Relaxed surfaces of Bi6VO12 (R-3)

Miller indices refer to the conventional cell with roughly a = 10.2 Å, c = 9.5 Å. A slab's termination, or an adsorbate's site, needn't be the most stable one. Unless it was free, the lattice is the bulk crystal's, which may come from another functional.

A (10-11) slab (12 Bi, 24 O and 2 V atoms), relaxed in RPBE with the first 21 atoms held:
38
Lattice="6.7984 0 0 -1.1584 6.699 0 0 0 27.3114" pbc="T T F"
O 0.736 5.953 10.198
O 3.223 1.853 10.337
O 5.74 0.718 11.027
O 0.27 3.318 11.167
Bi 5.605 5.461 11.171
Bi 3.379 0.493 12.08
O 3.125 4.462 12.112
O 1.276 0.495 12.771
Bi -0.09 2.217 13.052
O 3.864 2.161 13.475
O 5.176 4.469 13.836
V 3.323 3.947 13.96
O 1.471 3.425 14.085
O 2.782 5.734 14.446
Bi -0.062 5.677 14.869
O 6.528 0.701 15.15
Bi 4.426 0.702 15.84
O 3.522 3.432 15.808
Bi 1.041 2.434 16.75
O -0.422 4.577 16.754
O 2.065 0.477 16.893
O 3.839 4.644 6.663
O -0.476 5.861 7.234
V 4.66 5.577 7.7
O 4.971 0.415 7.983
Bi 2.178 0.357 8.301
O 0.916 2.022 8.638
Bi 5.636 2.069 9.303
O 4.676 4.721 9.301
Bi 2.155 3.733 10.162
O 3.669 6.068 17.633
Bi 4.412 3.973 17.702
O 5.978 1.952 17.967
O 1.865 3.778 18.426
Bi 0.931 5.679 18.509
Bi 5.43 0.461 19.467
O -0.93 5.596 19.489
O 3.249 0.06 19.851

A (10-11) slab (12 Bi, 24 O and 2 V atoms), relaxed in RPBE with the first 27 atoms held:
38
Lattice="6.7984 0 0 -1.1584 6.699 0 0 0 27.3114" pbc="T T F"
O 3.249 0.06 6.211
Bi 5.43 0.461 6.595
O -0.93 5.596 6.573
O 1.865 3.778 7.635
Bi 0.931 5.679 7.553
O 5.978 1.952 8.094
Bi 4.412 3.973 8.359
O 3.669 6.068 8.429
O 2.065 0.477 9.168
Bi 1.041 2.434 9.312
O -0.422 4.577 9.307
Bi 4.426 0.702 10.221
O 3.522 3.432 10.253
O 6.528 0.701 10.911
Bi -0.062 5.677 11.193
O 2.782 5.734 11.616
O 1.471 3.425 11.977
V 3.323 3.947 12.101
O 5.176 4.469 12.225
O 3.864 2.161 12.586
Bi -0.09 2.217 13.009
O 1.276 0.495 13.291
O 3.125 4.462 13.949
Bi 3.379 0.493 13.981
O 0.27 3.318 14.895
Bi 5.605 5.461 14.89
O 5.74 0.718 15.034
O 3.237 1.881 15.635
Bi 2.159 3.712 15.909
O 0.608 5.937 16.123
Bi 5.6 2.078 16.734
O 4.565 4.746 16.731
O 0.864 1.973 17.47
Bi 1.988 0.263 18.006
O 4.799 0.449 18.007
V 4.418 5.59 18.328
O -0.777 5.843 18.984
O 3.439 4.685 19.256

A (10-11) slab with H added as an adsorbate (12 Bi, 1 H, 24 O and 2 V atoms), relaxed in RPBE with the first 27 atoms held:
39
Lattice="6.7984 0 0 -1.1584 6.699 0 0 0 27.3114" pbc="T T F"
O 3.839 4.644 5.413
O -0.476 5.861 5.984
V 4.66 5.577 6.45
O 4.971 0.415 6.733
Bi 2.178 0.357 7.051
O 0.916 2.022 7.388
Bi 5.636 2.069 8.053
O 4.676 4.721 8.051
Bi 2.155 3.733 8.912
O 0.736 5.953 8.948
O 3.223 1.853 9.087
O 5.74 0.718 9.777
O 0.27 3.318 9.917
Bi 5.605 5.461 9.921
Bi 3.379 0.493 10.83
O 3.125 4.462 10.862
O 1.276 0.495 11.521
Bi -0.09 2.217 11.802
O 3.864 2.161 12.225
O 5.176 4.469 12.586
V 3.323 3.947 12.71
O 1.471 3.425 12.835
O 2.782 5.734 13.196
Bi -0.062 5.677 13.619
O 6.528 0.701 13.9
Bi 4.426 0.702 14.59
O 3.522 3.432 14.558
Bi 0.993 2.432 15.432
O -0.522 4.669 15.581
O 2.162 0.591 15.796
Bi 4.311 3.963 16.491
O 3.541 6.094 16.51
O 5.923 1.935 16.567
O 1.868 3.571 17.109
Bi 0.884 5.584 17.301
Bi 5.477 0.525 18.24
O 5.777 5.726 18.439
O 2.319 6.213 19.119
H 1.887 6.636 19.883

A (10-11) slab with H added as an adsorbate (12 Bi, 1 H, 24 O and 2 V atoms), relaxed in RPBE with the first 27 atoms held:
39
Lattice="6.7984 0 0 -1.1584 6.699 0 0 0 27.3114" pbc="T T F"
O 3.839 4.644 5.413
O -0.476 5.861 5.984
V 4.66 5.577 6.45
O 4.971 0.415 6.733
Bi 2.178 0.357 7.051
O 0.916 2.022 7.388
Bi 5.636 2.069 8.053
O 4.676 4.721 8.051
Bi 2.155 3.733 8.912
O 0.736 5.953 8.948
O 3.223 1.853 9.087
O 5.74 0.718 9.777
O 0.27 3.318 9.917
Bi 5.605 5.461 9.921
Bi 3.379 0.493 10.83
O 3.125 4.462 10.862
O 1.276 0.495 11.521
Bi -0.09 2.217 11.802
O 3.864 2.161 12.225
O 5.176 4.469 12.586
V 3.323 3.947 12.71
O 1.471 3.425 12.835
O 2.782 5.734 13.196
Bi -0.062 5.677 13.619
O 6.528 0.701 13.9
Bi 4.426 0.702 14.59
O 3.522 3.432 14.558
Bi 1.029 2.365 15.431
O -0.424 4.482 15.44
O 2.04 0.381 15.65
O 3.573 6.083 16.399
O 5.868 1.942 16.534
Bi 4.514 4.029 16.46
O 2.02 3.039 17.349
Bi 1.011 5.763 17.417
H 2.317 2.272 17.892
Bi 5.401 0.622 18.223
O 5.773 5.76 18.189
O 3.211 0.543 18.566

A (10-11) slab (12 Bi, 24 O and 2 V atoms), relaxed in RPBE with the first 27 atoms held:
38
Lattice="6.7984 0 0 -1.1584 6.699 0 0 0 27.3114" pbc="T T F"
O 3.839 4.644 5.413
O -0.476 5.861 5.984
V 4.66 5.577 6.45
O 4.971 0.415 6.733
Bi 2.178 0.357 7.051
O 0.916 2.022 7.388
Bi 5.636 2.069 8.053
O 4.676 4.721 8.051
Bi 2.155 3.733 8.912
O 0.736 5.953 8.948
O 3.223 1.853 9.087
O 5.74 0.718 9.777
O 0.27 3.318 9.917
Bi 5.605 5.461 9.921
Bi 3.379 0.493 10.83
O 3.125 4.462 10.862
O 1.276 0.495 11.521
Bi -0.09 2.217 11.802
O 3.864 2.161 12.225
O 5.176 4.469 12.586
V 3.323 3.947 12.71
O 1.471 3.425 12.835
O 2.782 5.734 13.196
Bi -0.062 5.677 13.619
O 6.528 0.701 13.9
Bi 4.426 0.702 14.59
O 3.522 3.432 14.558
Bi 0.913 2.456 15.491
O -0.418 4.547 15.618
O 2.079 0.472 15.934
O 3.695 6.058 16.378
Bi 4.338 3.939 16.47
O 5.88 1.94 16.666
O 1.8 3.735 17.18
Bi 0.884 5.621 17.364
Bi 5.397 0.417 18.224
O -0.953 5.568 18.356
O 2.156 6.489 18.749

A (10-11) slab with O added as an adsorbate (12 Bi, 25 O and 2 V atoms), relaxed in RPBE with the first 27 atoms held:
39
Lattice="6.7984 0 0 -1.1584 6.699 0 0 0 27.3114" pbc="T T F"
O 3.839 4.644 5.413
O -0.476 5.861 5.984
V 4.66 5.577 6.45
O 4.971 0.415 6.733
Bi 2.178 0.357 7.051
O 0.916 2.022 7.388
Bi 5.636 2.069 8.053
O 4.676 4.721 8.051
Bi 2.155 3.733 8.912
O 0.736 5.953 8.948
O 3.223 1.853 9.087
O 5.74 0.718 9.777
O 0.27 3.318 9.917
Bi 5.605 5.461 9.921
Bi 3.379 0.493 10.83
O 3.125 4.462 10.862
O 1.276 0.495 11.521
Bi -0.09 2.217 11.802
O 3.864 2.161 12.225
O 5.176 4.469 12.586
V 3.323 3.947 12.71
O 1.471 3.425 12.835
O 2.782 5.734 13.196
Bi -0.062 5.677 13.619
O 6.528 0.701 13.9
Bi 4.426 0.702 14.59
O 3.522 3.432 14.558
Bi 1.382 2.605 15.301
O -0.499 4.625 15.58
O 2.183 0.606 15.772
Bi 4.435 4.051 16.478
O 5.249 2.075 16.638
O 3.631 6.129 16.599
O 2.334 3.645 17.053
Bi 1.184 5.792 17.436
Bi 5.294 0.79 18.425
O 5.234 4.387 18.535
O 5.729 5.705 18.686
O 3.354 0.267 18.928

A (10-11) slab with O added as an adsorbate (12 Bi, 25 O and 2 V atoms), relaxed in RPBE with the first 27 atoms held:
39
Lattice="6.7984 0 0 -1.1584 6.699 0 0 0 27.3114" pbc="T T F"
O 3.249 0.06 6.211
Bi 5.43 0.461 6.595
O -0.93 5.596 6.573
O 1.865 3.778 7.635
Bi 0.931 5.679 7.553
O 5.978 1.952 8.094
Bi 4.412 3.973 8.359
O 3.669 6.068 8.429
O 2.065 0.477 9.168
Bi 1.041 2.434 9.312
O -0.422 4.577 9.307
Bi 4.426 0.702 10.221
O 3.522 3.432 10.253
O 6.528 0.701 10.911
Bi -0.062 5.677 11.193
O 2.782 5.734 11.616
O 1.471 3.425 11.977
V 3.323 3.947 12.101
O 5.176 4.469 12.225
O 3.864 2.161 12.586
Bi -0.09 2.217 13.009
O 1.276 0.495 13.291
O 3.125 4.462 13.949
Bi 3.379 0.493 13.981
O 0.27 3.318 14.895
Bi 5.605 5.461 14.89
O 5.74 0.718 15.034
O 3.172 1.83 15.776
Bi 2.181 3.789 15.872
O 0.697 5.991 15.988
Bi 5.669 2.112 16.71
O 4.718 4.692 16.766
O 0.879 2.09 17.493
Bi 2.223 0.494 17.72
O 5.033 0.294 18.029
V 4.681 5.524 18.434
O -0.491 5.846 18.763
O 3.781 3.94 19.047
O 3.888 4.956 20.026

A (10-11) slab (12 Bi, 24 O and 2 V atoms), relaxed in RPBE with the first 27 atoms held:
38
Lattice="6.7984 0 0 -1.1584 6.699 0 0 0 27.3114" pbc="T T F"
O 3.839 4.644 5.413
O -0.476 5.861 5.984
V 4.66 5.577 6.45
O 4.971 0.415 6.733
Bi 2.178 0.357 7.051
O 0.916 2.022 7.388
Bi 5.636 2.069 8.053
O 4.676 4.721 8.051
Bi 2.155 3.733 8.912
O 0.736 5.953 8.948
O 3.223 1.853 9.087
O 5.74 0.718 9.777
O 0.27 3.318 9.917
Bi 5.605 5.461 9.921
Bi 3.379 0.493 10.83
O 3.125 4.462 10.862
O 1.276 0.495 11.521
Bi -0.09 2.217 11.802
O 3.864 2.161 12.225
O 5.176 4.469 12.586
V 3.323 3.947 12.71
O 1.471 3.425 12.835
O 2.782 5.734 13.196
Bi -0.062 5.677 13.619
O 6.528 0.701 13.9
Bi 4.426 0.702 14.59
O 3.522 3.432 14.558
Bi 1.416 2.58 15.257
O -0.46 4.449 15.51
O 2.167 0.535 15.776
O 3.586 6.053 16.404
Bi 4.497 4.005 16.53
O 5.192 2.044 16.79
O 2.338 3.669 17.066
Bi 1.182 5.663 17.406
O 5.263 4.997 18.247
Bi 5.432 0.338 18.342
O 2.349 6.599 18.959

A (10-11) slab with CO added as an adsorbate (12 Bi, 1 C, 25 O and 2 V atoms), relaxed in RPBE with the first 27 atoms held:
40
Lattice="6.7984 0 0 -1.1584 6.699 0 0 0 27.3114" pbc="T T F"
O 3.839 4.644 5.413
O -0.476 5.861 5.984
V 4.66 5.577 6.45
O 4.971 0.415 6.733
Bi 2.178 0.357 7.051
O 0.916 2.022 7.388
Bi 5.636 2.069 8.053
O 4.676 4.721 8.051
Bi 2.155 3.733 8.912
O 0.736 5.953 8.948
O 3.223 1.853 9.087
O 5.74 0.718 9.777
O 0.27 3.318 9.917
Bi 5.605 5.461 9.921
Bi 3.379 0.493 10.83
O 3.125 4.462 10.862
O 1.276 0.495 11.521
Bi -0.09 2.217 11.802
O 3.864 2.161 12.225
O 5.176 4.469 12.586
V 3.323 3.947 12.71
O 1.471 3.425 12.835
O 2.782 5.734 13.196
Bi -0.062 5.677 13.619
O 6.528 0.701 13.9
Bi 4.426 0.702 14.59
O 3.522 3.432 14.558
Bi 1.381 2.592 15.217
O -0.387 4.312 15.519
O 2.176 0.399 15.803
O 3.952 6.094 16.269
Bi 4.466 3.988 16.508
O 5.069 2.018 16.774
O 2.248 3.811 16.963
Bi 0.97 5.628 17.44
Bi 5.425 0.27 18.289
O 5.122 4.847 18.317
O 2.334 6.542 18.838
C 1.403 1.846 21.028
O 2.234 2.247 21.695

A (10-11) slab with CO added as an adsorbate (12 Bi, 1 C, 25 O and 2 V atoms), relaxed in RPBE with the first 27 atoms held:
40
Lattice="6.7984 0 0 -1.1584 6.699 0 0 0 27.3114" pbc="T T F"
O 3.249 0.06 6.211
Bi 5.43 0.461 6.595
O -0.93 5.596 6.573
O 1.865 3.778 7.635
Bi 0.931 5.679 7.553
O 5.978 1.952 8.094
Bi 4.412 3.973 8.359
O 3.669 6.068 8.429
O 2.065 0.477 9.168
Bi 1.041 2.434 9.312
O -0.422 4.577 9.307
Bi 4.426 0.702 10.221
O 3.522 3.432 10.253
O 6.528 0.701 10.911
Bi -0.062 5.677 11.193
O 2.782 5.734 11.616
O 1.471 3.425 11.977
V 3.323 3.947 12.101
O 5.176 4.469 12.225
O 3.864 2.161 12.586
Bi -0.09 2.217 13.009
O 1.276 0.495 13.291
O 3.125 4.462 13.949
Bi 3.379 0.493 13.981
O 0.27 3.318 14.895
Bi 5.605 5.461 14.89
O 5.74 0.718 15.034
O 3.236 1.88 15.642
Bi 2.157 3.716 15.909
O 0.615 5.946 16.103
Bi 5.606 2.082 16.732
O 4.581 4.746 16.744
O 0.872 1.995 17.461
Bi 2.016 0.292 17.983
O 4.834 0.452 18.023
V 4.458 5.595 18.34
O -0.731 5.856 18.976
O 3.502 4.693 19.296
C 2.335 1.995 21.242
O 2.363 2.549 22.236

A (10-11) slab with CO added as an adsorbate (12 Bi, 1 C, 25 O and 2 V atoms), relaxed in RPBE with the first 27 atoms held:
40
Lattice="6.7984 0 0 -1.1584 6.699 0 0 0 27.3114" pbc="T T F"
O 3.839 4.644 5.413
O -0.476 5.861 5.984
V 4.66 5.577 6.45
O 4.971 0.415 6.733
Bi 2.178 0.357 7.051
O 0.916 2.022 7.388
Bi 5.636 2.069 8.053
O 4.676 4.721 8.051
Bi 2.155 3.733 8.912
O 0.736 5.953 8.948
O 3.223 1.853 9.087
O 5.74 0.718 9.777
O 0.27 3.318 9.917
Bi 5.605 5.461 9.921
Bi 3.379 0.493 10.83
O 3.125 4.462 10.862
O 1.276 0.495 11.521
Bi -0.09 2.217 11.802
O 3.864 2.161 12.225
O 5.176 4.469 12.586
V 3.323 3.947 12.71
O 1.471 3.425 12.835
O 2.782 5.734 13.196
Bi -0.062 5.677 13.619
O 6.528 0.701 13.9
Bi 4.426 0.702 14.59
O 3.522 3.432 14.558
Bi 1.013 2.446 15.459
O 2.184 0.628 15.83
O -0.443 4.773 15.753
Bi 4.16 3.943 16.518
O 3.541 6.079 16.526
O 6.026 1.972 16.813
O 1.979 3.59 17.099
Bi 0.795 5.66 17.279
Bi 5.371 0.579 18.218
O -0.984 6.061 18.592
O 2.528 0.418 21.142
C 1.458 0.868 21.324
O 0.397 1.331 21.519

A (10-11) slab with OH added as an adsorbate (12 Bi, 1 H, 25 O and 2 V atoms), relaxed in RPBE with the first 27 atoms held:
40
Lattice="6.7984 0 0 -1.1584 6.699 0 0 0 27.3114" pbc="T T F"
O 3.839 4.644 5.413
O -0.476 5.861 5.984
V 4.66 5.577 6.45
O 4.971 0.415 6.733
Bi 2.178 0.357 7.051
O 0.916 2.022 7.388
Bi 5.636 2.069 8.053
O 4.676 4.721 8.051
Bi 2.155 3.733 8.912
O 0.736 5.953 8.948
O 3.223 1.853 9.087
O 5.74 0.718 9.777
O 0.27 3.318 9.917
Bi 5.605 5.461 9.921
Bi 3.379 0.493 10.83
O 3.125 4.462 10.862
O 1.276 0.495 11.521
Bi -0.09 2.217 11.802
O 3.864 2.161 12.225
O 5.176 4.469 12.586
V 3.323 3.947 12.71
O 1.471 3.425 12.835
O 2.782 5.734 13.196
Bi -0.062 5.677 13.619
O 6.528 0.701 13.9
Bi 4.426 0.702 14.59
O 3.522 3.432 14.558
O -0.506 4.382 15.386
O 2.228 0.123 15.596
Bi 0.875 2.586 15.744
O 3.854 6.172 16.357
Bi 4.397 4.021 16.469
O 5.689 2.019 16.605
O 1.77 4.005 17.222
Bi 1.019 5.936 17.486
O 1.247 1.359 17.875
Bi 5.637 0.493 18.241
O -0.889 5.429 18.192
H 1.742 1.906 18.509
O 2.397 6.573 18.857

A (10-11) slab with OH added as an adsorbate (12 Bi, 1 H, 25 O and 2 V atoms), relaxed in RPBE with the first 27 atoms held:
40
Lattice="6.7984 0 0 -1.1584 6.699 0 0 0 27.3114" pbc="T T F"
O 3.839 4.644 5.413
O -0.476 5.861 5.984
V 4.66 5.577 6.45
O 4.971 0.415 6.733
Bi 2.178 0.357 7.051
O 0.916 2.022 7.388
Bi 5.636 2.069 8.053
O 4.676 4.721 8.051
Bi 2.155 3.733 8.912
O 0.736 5.953 8.948
O 3.223 1.853 9.087
O 5.74 0.718 9.777
O 0.27 3.318 9.917
Bi 5.605 5.461 9.921
Bi 3.379 0.493 10.83
O 3.125 4.462 10.862
O 1.276 0.495 11.521
Bi -0.09 2.217 11.802
O 3.864 2.161 12.225
O 5.176 4.469 12.586
V 3.323 3.947 12.71
O 1.471 3.425 12.835
O 2.782 5.734 13.196
Bi -0.062 5.677 13.619
O 6.528 0.701 13.9
Bi 4.426 0.702 14.59
O 3.522 3.432 14.558
Bi 1.017 2.506 15.466
O -0.265 4.497 15.494
O 2.066 0.422 15.839
O 3.512 6.14 16.431
O 5.889 2.004 16.559
Bi 4.551 3.969 16.653
O 1.848 3.694 17.211
Bi 0.989 5.603 17.302
O -0.917 5.393 18.073
Bi 5.221 0.596 18.279
O 4.183 2.598 18.606
H 3.229 2.505 18.791
O 2.04 6.522 18.814

A (10-11) slab with OH added as an adsorbate (12 Bi, 1 H, 25 O and 2 V atoms), relaxed in RPBE with the first 27 atoms held:
40
Lattice="6.7984 0 0 -1.1584 6.699 0 0 0 27.3114" pbc="T T F"
O 3.839 4.644 5.413
O -0.476 5.861 5.984
V 4.66 5.577 6.45
O 4.971 0.415 6.733
Bi 2.178 0.357 7.051
O 0.916 2.022 7.388
Bi 5.636 2.069 8.053
O 4.676 4.721 8.051
Bi 2.155 3.733 8.912
O 0.736 5.953 8.948
O 3.223 1.853 9.087
O 5.74 0.718 9.777
O 0.27 3.318 9.917
Bi 5.605 5.461 9.921
Bi 3.379 0.493 10.83
O 3.125 4.462 10.862
O 1.276 0.495 11.521
Bi -0.09 2.217 11.802
O 3.864 2.161 12.225
O 5.176 4.469 12.586
V 3.323 3.947 12.71
O 1.471 3.425 12.835
O 2.782 5.734 13.196
Bi -0.062 5.677 13.619
O 6.528 0.701 13.9
Bi 4.426 0.702 14.59
O 3.522 3.432 14.558
O -0.508 4.263 15.247
O 2.198 0.063 15.433
Bi 1.014 2.683 15.542
O 3.903 6.13 16.392
Bi 4.428 3.959 16.464
O 6.186 2.126 16.891
O 1.915 4.073 16.994
Bi 1.346 6.062 17.449
O 3.416 1.239 17.717
Bi 5.589 0.594 18.241
O -0.553 5.908 18.196
O 2.583 5.647 19.237
H 2.592 4.679 19.357

A (0001) slab (24 Bi, 48 O and 4 V atoms), relaxed in r2SCAN:
76
Lattice="10.1851 0 0 5.0926 8.8206 0 0 0 25.9962" pbc="T T F"
O 8.663 0.369 7.174
O 1.081 1.134 7.174
O 5.534 7.318 7.174
O 8.919 4.474 7.741
O 12.036 5.487 7.741
O 9.6 7.68 7.741
V 0 0 7.848
Bi 10.921 3.718 8.164
Bi 7.945 6.324 8.164
Bi 11.69 7.598 8.164
Bi 3.302 0.98 8.278
Bi 7.686 2.37 8.278
Bi 4.29 5.471 8.278
O 6.303 0.82 8.943
O 2.651 2.952 8.943
O 6.323 5.049 8.943
O 9.55 1.723 9.208
O 14.103 7.409 9.208
O 6.902 8.509 9.208
O 10.807 4.247 10.225
O 8.46 6.158 10.225
O 11.288 7.235 10.225
O 3.908 1.018 10.347
O 7.35 2.875 10.347
O 4.021 4.927 10.347
Bi 5.911 0.477 11.106
Bi 2.55 3.463 11.106
Bi 6.817 4.88 11.106
Bi 9.367 2.172 11.369
Bi 13.806 7.026 11.369
Bi 7.383 8.443 11.369
V 10.185 5.88 11.586
O 8.316 0.347 11.655
O 1.235 1.445 11.655
O 5.727 7.029 11.655
O 8.984 4.908 12.345
O 11.628 5.326 12.345
O 9.944 7.407 12.345
O 5.334 1.414 13.651
O 3.65 3.494 13.651
O 6.294 3.913 13.651
O 9.551 1.792 14.341
O 14.043 7.375 14.341
O 6.961 8.474 14.341
V 5.093 2.94 14.41
Bi 7.895 0.377 14.628
Bi 1.472 1.794 14.628
Bi 5.911 6.649 14.628
Bi 8.461 3.94 14.89
Bi 12.727 5.357 14.89
Bi 9.367 8.344 14.89
O 11.257 3.893 15.649
O 7.928 5.946 15.649
O 11.37 7.802 15.649
O 3.989 1.585 15.771
O 6.818 2.662 15.771
O 4.471 4.573 15.771
O 8.375 0.312 16.788
O 1.175 1.411 16.788
O 5.728 7.098 16.788
O 8.955 3.772 17.053
O 12.626 5.869 17.053
O 8.974 8 17.053
Bi 10.988 3.35 17.718
Bi 7.592 6.451 17.718
Bi 11.976 7.841 17.718
Bi 3.588 1.222 17.833
Bi 7.333 2.496 17.833
Bi 4.357 5.102 17.833
V 0 0 18.148
O 5.678 1.141 18.255
O 3.242 3.333 18.255
O 6.359 4.347 18.255
O 9.744 1.503 18.822
O 14.197 7.687 18.822
O 6.615 8.452 18.822

A (10-11) slab with C added as an adsorbate (12 Bi, 1 C, 24 O and 2 V atoms), relaxed in RPBE with the first 27 atoms held:
39
Lattice="6.7984 0 0 -1.1584 6.699 0 0 0 27.3114" pbc="T T F"
O 3.839 4.644 5.413
O -0.476 5.861 5.984
V 4.66 5.577 6.45
O 4.971 0.415 6.733
Bi 2.178 0.357 7.051
O 0.916 2.022 7.388
Bi 5.636 2.069 8.053
O 4.676 4.721 8.051
Bi 2.155 3.733 8.912
O 0.736 5.953 8.948
O 3.223 1.853 9.087
O 5.74 0.718 9.777
O 0.27 3.318 9.917
Bi 5.605 5.461 9.921
Bi 3.379 0.493 10.83
O 3.125 4.462 10.862
O 1.276 0.495 11.521
Bi -0.09 2.217 11.802
O 3.864 2.161 12.225
O 5.176 4.469 12.586
V 3.323 3.947 12.71
O 1.471 3.425 12.835
O 2.782 5.734 13.196
Bi -0.062 5.677 13.619
O 6.528 0.701 13.9
Bi 4.426 0.702 14.59
O 3.522 3.432 14.558
Bi 1.016 2.443 15.463
O 2.187 0.626 15.833
O -0.437 4.768 15.75
Bi 4.166 3.943 16.518
O 3.545 6.077 16.519
O 6.044 1.965 16.833
O 1.981 3.596 17.102
Bi 0.796 5.655 17.284
Bi 5.38 0.561 18.22
O -1.003 6.004 18.579
C 2.252 1.976 21.015
O 1.244 2.349 21.393

A (10-11) slab with N added as an adsorbate (12 Bi, 1 N, 24 O and 2 V atoms), relaxed in RPBE with the first 27 atoms held:
39
Lattice="6.7984 0 0 -1.1584 6.699 0 0 0 27.3114" pbc="T T F"
O 3.839 4.644 5.413
O -0.476 5.861 5.984
V 4.66 5.577 6.45
O 4.971 0.415 6.733
Bi 2.178 0.357 7.051
O 0.916 2.022 7.388
Bi 5.636 2.069 8.053
O 4.676 4.721 8.051
Bi 2.155 3.733 8.912
O 0.736 5.953 8.948
O 3.223 1.853 9.087
O 5.74 0.718 9.777
O 0.27 3.318 9.917
Bi 5.605 5.461 9.921
Bi 3.379 0.493 10.83
O 3.125 4.462 10.862
O 1.276 0.495 11.521
Bi -0.09 2.217 11.802
O 3.864 2.161 12.225
O 5.176 4.469 12.586
V 3.323 3.947 12.71
O 1.471 3.425 12.835
O 2.782 5.734 13.196
Bi -0.062 5.677 13.619
O 6.528 0.701 13.9
Bi 4.426 0.702 14.59
O 3.522 3.432 14.558
O 2.295 0.051 15.516
O -0.527 4.473 15.6
Bi 1.479 2.208 15.967
O 3.865 6.163 16.387
Bi 4.317 4.082 16.51
N 3.912 1.99 16.854
O 1.984 4.055 17.185
Bi 0.507 5.681 17.358
O 0.563 0.917 17.49
O 5.563 4.749 18.244
Bi 4.925 0.604 18.292
O 1.856 6.42 18.776

A (10-11) slab with N added as an adsorbate (12 Bi, 1 N, 24 O and 2 V atoms), relaxed in RPBE with the first 27 atoms held:
39
Lattice="6.7984 0 0 -1.1584 6.699 0 0 0 27.3114" pbc="T T F"
O 3.839 4.644 5.413
O -0.476 5.861 5.984
V 4.66 5.577 6.45
O 4.971 0.415 6.733
Bi 2.178 0.357 7.051
O 0.916 2.022 7.388
Bi 5.636 2.069 8.053
O 4.676 4.721 8.051
Bi 2.155 3.733 8.912
O 0.736 5.953 8.948
O 3.223 1.853 9.087
O 5.74 0.718 9.777
O 0.27 3.318 9.917
Bi 5.605 5.461 9.921
Bi 3.379 0.493 10.83
O 3.125 4.462 10.862
O 1.276 0.495 11.521
Bi -0.09 2.217 11.802
O 3.864 2.161 12.225
O 5.176 4.469 12.586
V 3.323 3.947 12.71
O 1.471 3.425 12.835
O 2.782 5.734 13.196
Bi -0.062 5.677 13.619
O 6.528 0.701 13.9
Bi 4.426 0.702 14.59
O 3.522 3.432 14.558
Bi 0.952 2.312 15.284
O -0.415 4.567 15.638
O 1.99 0.406 15.692
O 5.844 1.901 16.423
Bi 4.43 4.024 16.45
O 3.532 6.087 16.489
Bi 0.892 5.68 17.321
O 1.569 2.786 17.643
Bi 5.694 0.675 18.179
O 5.726 5.637 18.191
N 1.254 1.815 18.507
O 2.237 0.94 18.687

A (10-11) slab with Cl added as an adsorbate (12 Bi, 1 Cl, 24 O and 2 V atoms), relaxed in RPBE with the first 27 atoms held:
39
Lattice="6.7984 0 0 -1.1584 6.699 0 0 0 27.3114" pbc="T T F"
O 3.839 4.644 5.413
O -0.476 5.861 5.984
V 4.66 5.577 6.45
O 4.971 0.415 6.733
Bi 2.178 0.357 7.051
O 0.916 2.022 7.388
Bi 5.636 2.069 8.053
O 4.676 4.721 8.051
Bi 2.155 3.733 8.912
O 0.736 5.953 8.948
O 3.223 1.853 9.087
O 5.74 0.718 9.777
O 0.27 3.318 9.917
Bi 5.605 5.461 9.921
Bi 3.379 0.493 10.83
O 3.125 4.462 10.862
O 1.276 0.495 11.521
Bi -0.09 2.217 11.802
O 3.864 2.161 12.225
O 5.176 4.469 12.586
V 3.323 3.947 12.71
O 1.471 3.425 12.835
O 2.782 5.734 13.196
Bi -0.062 5.677 13.619
O 6.528 0.701 13.9
Bi 4.426 0.702 14.59
O 3.522 3.432 14.558
Bi 0.989 2.418 15.42
O -0.5 4.678 15.601
O 2.155 0.571 15.755
Bi 4.276 3.974 16.514
O 3.514 6.091 16.514
O 5.959 1.912 16.598
O 1.881 3.584 17.076
Bi 0.853 5.573 17.27
Bi 5.497 0.521 18.251
O 5.731 5.665 18.36
O 2.34 6.136 19.206
Cl 3.044 0.156 20.675

A (10-11) slab with Cl added as an adsorbate (12 Bi, 1 Cl, 24 O and 2 V atoms), relaxed in RPBE with the first 27 atoms held:
39
Lattice="6.7984 0 0 -1.1584 6.699 0 0 0 27.3114" pbc="T T F"
O 3.839 4.644 5.413
O -0.476 5.861 5.984
V 4.66 5.577 6.45
O 4.971 0.415 6.733
Bi 2.178 0.357 7.051
O 0.916 2.022 7.388
Bi 5.636 2.069 8.053
O 4.676 4.721 8.051
Bi 2.155 3.733 8.912
O 0.736 5.953 8.948
O 3.223 1.853 9.087
O 5.74 0.718 9.777
O 0.27 3.318 9.917
Bi 5.605 5.461 9.921
Bi 3.379 0.493 10.83
O 3.125 4.462 10.862
O 1.276 0.495 11.521
Bi -0.09 2.217 11.802
O 3.864 2.161 12.225
O 5.176 4.469 12.586
V 3.323 3.947 12.71
O 1.471 3.425 12.835
O 2.782 5.734 13.196
Bi -0.062 5.677 13.619
O 6.528 0.701 13.9
Bi 4.426 0.702 14.59
O 3.522 3.432 14.558
O -0.524 4.267 15.234
O 2.195 0.089 15.443
Bi 0.994 2.673 15.482
O 3.876 6.135 16.419
Bi 4.419 3.968 16.486
O 6.154 2.117 16.832
O 1.917 4.076 16.9
Bi 1.352 6.03 17.431
O 3.405 1.176 17.813
O -0.56 5.878 18.123
Bi 5.631 0.621 18.248
Cl 2.708 5.28 19.645

A (10-11) slab with Cl added as an adsorbate (12 Bi, 1 Cl, 24 O and 2 V atoms), relaxed in RPBE with the first 27 atoms held:
39
Lattice="6.7984 0 0 -1.1584 6.699 0 0 0 27.3114" pbc="T T F"
O 3.839 4.644 5.413
O -0.476 5.861 5.984
V 4.66 5.577 6.45
O 4.971 0.415 6.733
Bi 2.178 0.357 7.051
O 0.916 2.022 7.388
Bi 5.636 2.069 8.053
O 4.676 4.721 8.051
Bi 2.155 3.733 8.912
O 0.736 5.953 8.948
O 3.223 1.853 9.087
O 5.74 0.718 9.777
O 0.27 3.318 9.917
Bi 5.605 5.461 9.921
Bi 3.379 0.493 10.83
O 3.125 4.462 10.862
O 1.276 0.495 11.521
Bi -0.09 2.217 11.802
O 3.864 2.161 12.225
O 5.176 4.469 12.586
V 3.323 3.947 12.71
O 1.471 3.425 12.835
O 2.782 5.734 13.196
Bi -0.062 5.677 13.619
O 6.528 0.701 13.9
Bi 4.426 0.702 14.59
O 3.522 3.432 14.558
Bi 1.351 2.677 15.279
O -0.242 4.354 15.383
O 2.157 0.366 15.608
O 3.499 6.06 16.399
O 5.621 1.924 16.592
Bi 4.782 4.029 16.75
O 1.946 3.74 17.144
Bi 1.281 5.729 17.228
O -0.688 5.617 17.872
Bi 5.395 0.673 18.336
O 3.279 0.169 18.705
Cl 4.781 3.034 19.542
